Relaxed crystal structures

AgSnSe2 (I41/amd), relaxed in r2SCAN+rVV10:
{"group": "I4_1/amd", "origin": 1, "cell": {"a": 5.668, "c": 11.324}, "sites": [["Ag", "4a", 0, 0, 0], ["Sn", "4b", 0, 0, 0.5], ["Se", "8e", 0, 0, 0.2493]]}

LiSn4Se5 (I4/m), relaxed in r2SCAN+rVV10:
{"group": "I4/m", "cell": {"a": 9.263, "c": 5.832}, "sites": [["Li", "2a", 0, 0, 0], ["Sn", "8h", 0.2033, 0.4031, 0], ["Se", "2b", 0, 0, 0.5], ["Se", "8h", 0.0963, 0.7037, 0]]}

LiSn4Se5 (C2/m), relaxed in r2SCAN+rVV10:
{"group": "C2/m", "cell": {"a": 13.712, "b": 4.152, "c": 10.113, "beta": 119.45}, "sites": [["Li", "2a", 0, 0, 0], ["Sn", "4i", 0.1995, 0, 0.807], ["Sn", "4i", 0.3991, 0, 0.6055], ["Se", "2c", 0, 0, 0.5], ["Se", "4i", 0.1951, 0, 0.2944], ["Se", "4i", 0.4028, 0, 0.0974]]}

Sn4SbSe7 (Cm), relaxed in PBEsol:
{"group": "Cm", "cell": {"a": 12.807, "b": 4.096, "c": 12.363, "beta": 104.14}, "sites": [["Sn", "2a", 0, 0, 0], ["Sn", "2a", 0.1093, 0, 0.435], ["Sn", "2a", 0.3319, 0, 0.198], ["Sn", "2a", 0.6805, 0, 0.8328], ["Sb", "2a", 0.8612, 0, 0.5667], ["Se", "2a", 0.0229, 0, 0.7917], ["Se", "2a", 0.2499, 0, 0.644], ["Se", "2a", 0.3476, 0, 0.9683], ["Se", "2a", 0.4746, 0, 0.4763], ["Se", "2a", 0.651, 0, 0.0502], ["Se", "2a", 0.7234, 0, 0.3634], ["Se", "2a", 0.9852, 0, 0.2143]]}
